Relaxed structures from a DFT study of these cases:
- interstitial B in PtSi (Pnma)
- B on Si's site in PtSi (Pnma)
- off-center B on Pt's site in PtSi (Pnma)

They can include metastable forms and reference structures, such as a clean host or a free molecule. Learned potentials proposed many of the starting structures, and made any amorphous part.

A periodic cell (BPt95Si96), relaxed in PBEsol:
192
Lattice="-11.1608 10.8233 0 11.1608 10.8233 0 0 -10.8233 -11.8373" pbc="T T T"
Si 4.609 -4.495 -11.361
Si 4.609 -0.916 -11.361
Si -6.577 2.741 -11.357
Si 4.583 2.67 -11.357
Si -0.991 -8.116 -11.339
Si -0.999 -4.509 -11.343
Si -6.571 -0.895 -11.344
Si -0.999 -0.903 -11.343
Si -0.991 2.704 -11.339
Si -0.973 6.299 -11.294
Si 4.59 6.306 -11.344
Si -0.973 9.936 -11.294
Pt -2.806 -6.28 -10.724
Pt 2.772 -6.305 -10.702
Pt -2.818 -2.706 -10.703
Pt 2.765 -2.706 -10.695
Pt -8.38 0.901 -10.696
Pt -2.806 0.869 -10.724
Pt 2.772 0.894 -10.702
Pt 8.357 0.955 -10.658
Pt -2.804 4.457 -10.658
Pt 2.781 4.511 -10.696
Pt 2.789 8.117 -10.686
Pt -2.815 8.117 -10.643
Pt -5.589 0.955 -10.073
Pt 5.572 4.457 -10.073
Pt -0.011 -6.318 -10.022
Pt -5.59 -2.706 -10.02
Pt -0.049 -2.706 -10.007
Pt 5.553 -2.706 -10.011
Pt -0.011 0.906 -10.022
Pt 5.557 0.872 -10.023
Pt -5.603 4.54 -10.023
Pt 0.001 4.502 -10.001
Pt -0.005 8.117 -10.015
Pt 0.001 11.733 -10.001
Si -3.81 -4.507 -9.365
Si 1.786 -4.503 -9.37
Si -3.81 -0.905 -9.365
Si 1.786 -0.908 -9.37
Si 7.385 -0.883 -9.358
Si -9.356 2.71 -9.375
Si -3.781 2.671 -9.372
Si 1.805 2.701 -9.375
Si 7.38 2.74 -9.372
Si -3.776 6.294 -9.358
Si 1.823 6.318 -9.359
Si 1.823 9.917 -9.359
Si -1.867 -2.706 -8.362
Si 3.768 -2.706 -8.37
Si -7.352 0.898 -8.384
Si -1.805 0.933 -8.41
Si 3.777 0.892 -8.376
Si -7.383 4.52 -8.376
Si -1.794 4.5 -8.362
Si 3.808 4.514 -8.384
Si 9.355 4.478 -8.41
Si -1.788 8.117 -8.354
Si -1.794 11.735 -8.362
Si 3.853 8.117 -8.333
Pt -0.016 -4.508 -7.751
Pt -0.016 -0.903 -7.751
Pt -5.629 -0.821 -7.792
Pt 5.532 6.233 -7.792
Pt 5.592 -0.906 -7.734
Pt -5.567 2.715 -7.747
Pt 0.019 2.707 -7.733
Pt 5.594 2.697 -7.747
Pt -5.569 6.318 -7.734
Pt 0.021 6.319 -7.738
Pt 0.021 9.915 -7.738
Pt 0.019 13.528 -7.733
Pt -2.829 -0.853 -7.091
Pt -8.349 2.698 -7.059
Pt 2.811 2.714 -7.059
Pt 8.331 6.265 -7.091
Pt 2.788 -0.902 -7.044
Pt -2.782 2.704 -7.037
Pt 8.379 2.707 -7.037
Pt -8.373 6.313 -7.044
Pt -2.772 6.305 -7.037
Pt 2.806 6.323 -7.042
Pt -2.772 9.93 -7.037
Pt 2.806 9.912 -7.042
Si 0.929 -2.706 -6.421
Si -4.596 0.88 -6.421
Si 0.979 0.893 -6.414
Si 6.568 0.903 -6.414
Si -10.182 4.519 -6.414
Si -4.593 4.509 -6.414
Si 1.002 4.515 -6.41
Si 6.565 4.531 -6.421
Si -4.599 8.117 -6.406
Si 1.014 8.117 -6.409
Si 1.002 11.72 -6.41
Si 7.543 8.117 -5.709
Si -1.036 -0.841 -5.457
Si 10.125 6.253 -5.457
Si 4.683 6.35 -5.481
Si 4.683 9.885 -5.481
Si -6.571 2.697 -5.421
Si -1 2.708 -5.414
Si 4.59 2.715 -5.421
Si -6.589 6.312 -5.413
Si -0.983 6.314 -5.413
Si -6.589 9.923 -5.413
Si -0.983 9.921 -5.413
Si -1 13.527 -5.414
Pt -2.815 0.825 -4.758
Pt 2.775 0.905 -4.784
Pt -8.386 4.506 -4.784
Pt -2.812 4.493 -4.77
Pt 2.79 4.528 -4.786
Pt 8.346 4.587 -4.758
Pt -8.501 8.117 -4.756
Pt -2.805 8.117 -4.781
Pt 2.798 8.117 -4.767
Pt -2.812 11.742 -4.77
Pt 2.79 11.707 -4.786
Pt -0.249 -2.706 -4.174
Pt 5.604 8.117 -4.161
Pt -0.014 0.923 -4.09
Pt -5.602 4.497 -4.099
Pt -0.013 4.508 -4.091
Pt 5.569 4.497 -4.118
Pt -5.632 8.117 -4.102
Pt 0 8.117 -4.094
B 8.703 8.117 -4.069
Pt -5.602 11.738 -4.099
Pt -0.013 11.727 -4.091
Pt 5.569 11.738 -4.118
Pt -0.014 15.312 -4.09
Si 1.767 -0.885 -3.456
Si -3.78 2.67 -3.464
Si 1.808 2.724 -3.468
Si -9.393 6.297 -3.456
Si -3.788 6.315 -3.466
Si 1.815 6.32 -3.453
Si 7.512 6.489 -3.466
Si 7.512 9.746 -3.466
Si -3.788 9.92 -3.466
Si 1.815 9.915 -3.453
Si 1.808 13.511 -3.468
Si -3.78 13.565 -3.464
Si -1.812 0.899 -2.455
Si -1.802 4.512 -2.463
Si 3.801 4.532 -2.473
Si -7.41 8.117 -2.466
Si -1.798 8.117 -2.47
Si 3.82 8.117 -2.474
Si -7.388 11.726 -2.462
Si -1.802 11.723 -2.463
Si 3.801 11.703 -2.473
Si -1.812 15.336 -2.455
Si 3.772 15.332 -2.462
Si 9.375 8.117 -2.199
Pt 5.661 6.335 -1.854
Pt 5.661 9.9 -1.854
Pt -0.006 -0.901 -1.827
Pt 0.02 2.703 -1.82
Pt -5.575 6.311 -1.835
Pt 0.02 6.312 -1.823
Pt -5.575 9.924 -1.835
Pt 0.02 9.923 -1.823
Pt 0.02 13.532 -1.82
Pt 5.591 13.503 -1.834
Pt -5.569 13.555 -1.834
Pt -0.006 17.136 -1.827
Pt -2.781 6.321 -1.151
Pt -2.781 9.914 -1.151
Pt -2.775 2.72 -1.138
Pt 2.805 2.72 -1.147
Pt 2.833 6.327 -1.138
Pt -8.37 9.925 -1.131
Pt 2.833 9.908 -1.138
Pt -2.775 13.515 -1.138
Pt 2.805 13.515 -1.147
Pt 2.791 17.133 -1.131
Pt 8.392 9.984 -1.024
Pt -2.769 17.075 -1.024
Si 0.996 0.904 -0.493
Si -4.593 4.502 -0.528
Si 0.996 4.515 -0.505
Si -4.599 8.117 -0.51
Si 0.991 8.117 -0.497
Si 6.595 8.117 -0.48
Si -4.593 11.733 -0.528
Si 0.996 11.72 -0.505
Si 6.579 11.721 -0.496
Si -4.581 15.337 -0.496
Si 0.996 15.331 -0.493
Si 1.005 18.941 -0.497

A periodic cell (BPt95Si96), relaxed in PBEsol:
192
Lattice="-11.1608 10.8233 0 11.1608 10.8233 0 0 -10.8233 -11.8373" pbc="T T T"
Si -0.986 -8.149 -11.357
Si 4.584 6.313 -11.351
Si -0.99 -4.524 -11.337
Si 4.561 -4.525 -11.295
Si -6.569 -0.926 -11.345
Si -0.996 -0.894 -11.345
Si 4.586 -0.914 -11.322
Si -6.576 2.684 -11.332
Si -0.989 2.704 -11.326
Si 4.585 2.704 -11.341
Si -0.98 6.312 -11.334
Si -0.983 9.903 -11.337
Pt -2.799 -6.316 -10.75
Pt 2.777 -6.299 -10.702
Pt -2.801 -2.692 -10.701
Pt 2.772 -2.686 -10.694
Pt -8.38 0.914 -10.695
Pt -2.801 0.938 -10.732
Pt 2.782 0.929 -10.699
Pt 8.356 0.933 -10.681
Pt -2.799 4.524 -10.673
Pt 2.782 4.54 -10.7
Pt -2.806 8.139 -10.678
Pt 2.784 8.134 -10.695
Pt 0.001 -6.363 -10.052
Pt -5.57 -2.728 -10.017
Pt -0.024 -2.704 -10.04
Pt 5.557 -2.727 -9.995
Pt -5.588 0.861 -10.022
Pt 0.001 0.887 -10.012
Pt 5.561 0.888 -10.007
Pt -5.606 4.475 -9.988
Pt -0.006 4.502 -10.008
Pt 5.579 4.507 -10.03
Pt -0.007 8.101 -10.011
Pt -0.006 11.688 -10.021
Si -3.78 -4.53 -9.411
Si 1.784 -4.503 -9.386
Si -3.77 -0.883 -9.389
Si 1.801 -0.89 -9.369
Si 7.38 -0.886 -9.364
Si -9.351 2.706 -9.37
Si -3.786 2.705 -9.369
Si 1.812 2.729 -9.375
Si 7.385 2.732 -9.374
Si -3.785 6.322 -9.36
Si 1.815 6.33 -9.362
Si 1.818 9.924 -9.361
Si -1.78 -2.711 -8.355
Si 3.763 -2.695 -8.365
Si -7.351 0.902 -8.362
Si 3.78 0.915 -8.37
Si -1.791 0.962 -8.413
Si -7.399 4.522 -8.366
Si -1.792 4.527 -8.367
Si 3.825 4.543 -8.37
Si 9.404 4.466 -8.419
Si -1.794 8.127 -8.369
Si 3.825 8.126 -8.359
Si -1.791 11.732 -8.375
Pt 0.023 -4.533 -7.807
Pt -5.543 -0.979 -7.711
Pt 0.015 -0.944 -7.745
Pt 5.597 -0.916 -7.734
Pt -5.568 2.657 -7.729
Pt 0.03 2.684 -7.738
Pt 5.602 2.707 -7.739
Pt -5.572 6.286 -7.731
Pt 0.022 6.303 -7.734
Pt 5.625 6.351 -7.704
Pt 0.024 9.902 -7.734
Pt 0.024 13.498 -7.747
Pt 8.405 6.246 -7.173
Pt 2.798 -0.873 -7.056
Pt -2.776 -0.83 -7.115
Pt -8.37 2.733 -7.055
Pt 2.815 2.739 -7.058
Pt -8.376 6.335 -7.06
Pt -2.772 2.743 -7.043
Pt 8.399 2.711 -7.049
Pt -2.776 6.335 -7.043
Pt 2.828 6.339 -7.047
Pt -2.771 9.94 -7.046
Pt 2.828 9.94 -7.044
Si 0.867 -2.792 -6.387
Si -4.588 0.865 -6.419
Si 0.985 0.873 -6.415
Si 6.575 0.899 -6.418
Si -4.6 4.489 -6.414
Si 1 4.506 -6.414
Si 6.588 4.515 -6.419
Si -10.279 4.561 -6.377
Si -4.602 8.104 -6.41
Si 1.011 8.112 -6.408
Si 0.998 11.716 -6.41
Si 7.067 8.13 -6.2
Si -1.001 -0.852 -5.438
Si -6.584 2.689 -5.418
Si -0.993 2.706 -5.423
Si 4.598 2.695 -5.421
Si -6.602 6.301 -5.419
Si -0.986 6.31 -5.415
Si 4.633 6.294 -5.435
Si -6.589 9.902 -5.417
Si -0.983 9.919 -5.413
Si 4.631 9.894 -5.431
Si -0.994 13.559 -5.417
Si 9.204 6.941 -5.066
Pt -2.792 0.842 -4.78
Pt 2.79 0.915 -4.787
Pt -8.395 4.538 -4.801
Pt -2.814 4.522 -4.774
Pt 2.787 4.538 -4.783
Pt 8.399 4.593 -4.768
Pt -8.467 8.133 -4.794
Pt -2.808 8.136 -4.78
Pt 2.805 8.139 -4.768
Pt -2.803 11.748 -4.777
Pt 2.782 11.745 -4.78
Pt -0.151 -2.686 -4.12
Pt 0.009 0.936 -4.094
Pt -5.606 4.48 -4.097
Pt -0.015 4.496 -4.097
Pt 5.577 4.473 -4.083
Pt -5.622 8.089 -4.102
Pt -0.002 8.105 -4.098
Pt 5.568 8.074 -4.118
B 7.764 8.054 -4.147
Pt -5.59 11.698 -4.1
Pt -0.017 11.726 -4.094
Pt 5.571 11.702 -4.096
Pt 0.035 15.242 -4.061
Si 1.774 -0.891 -3.463
Si -3.782 2.684 -3.473
Si 1.815 2.72 -3.467
Si -9.435 6.32 -3.496
Si -3.788 6.325 -3.463
Si 1.804 6.325 -3.457
Si -3.783 9.929 -3.464
Si 1.805 9.936 -3.457
Si 1.781 13.541 -3.465
Si -3.771 13.559 -3.464
Si 7.415 9.915 -3.413
Si 7.331 6.239 -3.329
Si -1.787 0.904 -2.464
Si -1.804 4.512 -2.465
Si 3.77 4.514 -2.459
Si -7.417 8.123 -2.487
Si -1.798 8.13 -2.466
Si 9.205 8.151 -2.503
Si -7.379 11.723 -2.466
Si 3.782 11.739 -2.461
Si -1.807 11.75 -2.461
Si -1.77 15.357 -2.469
Si 3.757 15.359 -2.481
Si 3.784 8.128 -2.449
Pt -0.013 -0.903 -1.832
Pt 0.026 2.7 -1.828
Pt 5.543 6.245 -1.755
Pt -5.572 6.293 -1.829
Pt 0.012 6.296 -1.827
Pt -5.566 9.888 -1.83
Pt 0.017 9.906 -1.83
Pt 5.6 9.891 -1.809
Pt -5.561 13.491 -1.819
Pt 0.015 13.475 -1.777
Pt 5.591 13.499 -1.826
Pt -0.012 17.11 -1.832
Pt -2.774 2.705 -1.157
Pt 2.807 2.713 -1.14
Pt -2.772 6.33 -1.148
Pt 2.785 6.341 -1.128
Pt -8.36 9.935 -1.138
Pt -2.776 9.95 -1.146
Pt 2.815 9.943 -1.13
Pt 8.372 9.972 -1.086
Pt -2.77 13.582 -1.144
Pt 2.803 13.564 -1.148
Pt -2.792 17.148 -1.086
Pt 2.79 17.162 -1.147
Si 0.994 0.882 -0.503
Si -4.594 4.496 -0.522
Si 0.998 4.501 -0.51
Si -4.583 8.101 -0.505
Si 0.987 8.115 -0.504
Si 6.561 8.097 -0.474
Si -4.592 11.702 -0.508
Si 1.002 11.696 -0.487
Si 6.565 11.722 -0.482
Si -4.597 15.288 -0.455
Si 0.992 15.335 -0.501
Si 0.986 18.934 -0.513
